Relaxed structures: P42/mnm TaO2(110) on F-43m InP(110)

5 cells of TaO2(110) on 4 of InP(110), with [1-11] along [1-1-2]; the film is strained by +3.1% and −4.8% in the plane and −0.1% along its normal. The learned potential PET-MAD placed the film on the substrate, for up to three pairs of terminations. DFT then relaxed up to 6 Å on each side of the interface, with the rest of the substrate held and the rest of the film rigid, and the same atoms of each slab alone.

The strained slab of P42/mnm TaO2(110) alone (80 O and 40 Ta atoms), relaxed in r2SCAN+rVV10:
120
Lattice="4.162 5.886 0 -12.4861 5.886 0 0 0 26.88" pbc="T T F"
O -1.404 2.489 6.825
O -3.1 4.872 6.834
O -12.073 6.041 6.833
O -4.823 7.258 6.828
O -6.474 9.655 6.847
O -9.261 6.167 6.918
O -0.366 4.708 7.833
O -3.62 9.319 7.827
Ta -0.595 1.175 7.943
O 1.779 6.161 7.923
O 1.108 2.408 7.971
Ta -2.134 3.763 8.016
O -5.702 4.935 8.031
Ta -4.082 6.048 7.979
O -2.259 6.954 8.016
O -9.155 9.742 7.975
O -3.859 2.746 8.098
Ta -7.849 5.437 8.091
O -7.276 7.378 8.149
Ta -5.546 8.659 8.052
Ta -10.729 5.32 8.175
Ta -0.245 6.716 8.228
Ta -9.315 7.694 8.274
Ta -5.873 2.955 8.393
Ta 1.556 4.22 8.408
O -1.34 2.503 9.503
O -3 4.88 9.54
O -12.163 6.113 9.509
O -4.706 7.223 9.544
O -6.43 9.667 9.595
O -7.621 5.369 10.079
O -0.211 6.539 10.101
O -9.323 7.845 10.216
O -6.021 3.026 10.252
O 1.521 4.211 10.273
Ta -1.344 2.337 11.537
Ta -3.118 4.95 11.546
O -3.335 2.887 11.572
O -1.09 4.35 11.627
O -5.107 5.076 11.622
Ta -12.197 6.035 11.565
O 2.352 6.306 11.598
Ta -8.293 6.566 11.609
Ta -4.686 7.089 11.553
O -6.712 7.728 11.601
O -4.456 9.135 11.633
Ta -6.461 9.753 11.593
O 0.618 2.202 11.67
Ta -6.935 4.297 11.661
Ta 0.544 5.457 11.674
O -10.118 5.787 11.675
O -2.674 6.921 11.661
Ta -0.852 7.725 11.684
O -8.466 9.941 11.68
Ta -10.097 8.882 11.768
O -5.964 3.068 13.142
O 1.527 4.245 13.142
O -7.629 5.422 13.142
O -0.138 6.599 13.142
O -9.294 7.777 13.142
O -1.381 2.483 13.654
O -3.046 4.837 13.654
O -12.202 6.014 13.654
O -4.711 7.191 13.654
O -6.375 9.546 13.654
Ta -0.555 1.296 15.086
Ta -2.22 3.651 15.086
Ta -3.885 6.005 15.086
Ta -5.549 8.36 15.086
Ta -7.214 10.714 15.086
O -3.953 2.716 15.236
Ta -5.971 3.072 15.171
Ta 1.521 4.249 15.171
O -5.618 5.07 15.236
Ta -7.636 5.427 15.171
O 1.874 6.247 15.236
Ta -0.144 6.604 15.171
O -7.283 7.424 15.236
Ta -9.301 7.781 15.171
O -8.948 9.779 15.236
O 1.162 2.256 15.265
O -0.503 4.611 15.265
O -9.66 5.788 15.265
O -2.168 6.965 15.265
O -3.833 9.319 15.265
O -1.402 2.472 16.607
O -3.067 4.826 16.607
O -12.223 6.003 16.607
O -4.731 7.181 16.607
O -6.396 9.535 16.607
O -5.947 3.081 17.312
O 1.545 4.258 17.312
O -7.611 5.435 17.312
O -0.12 6.612 17.312
O -9.276 7.79 17.312
Ta -1.355 2.483 18.457
Ta -3.019 4.838 18.457
Ta -12.176 6.015 18.457
Ta -4.684 7.192 18.457
Ta -6.349 9.546 18.457
Ta -6.763 4.271 18.805
Ta 0.729 5.448 18.805
Ta -8.428 6.625 18.805
Ta -0.936 7.802 18.805
Ta -10.093 8.979 18.805
O 0.613 2.054 18.928
O -1.052 4.409 18.928
O -10.208 5.586 18.928
O -2.717 6.763 18.928
O -4.381 9.118 18.928
O -3.314 2.92 18.97
O -4.979 5.275 18.97
O 2.513 6.452 18.97
O -6.643 7.629 18.97
O -8.308 9.983 18.97
O -5.952 3.075 20.045
O 1.54 4.253 20.045
O -7.617 5.43 20.045
O -0.125 6.607 20.045
O -9.282 7.784 20.045
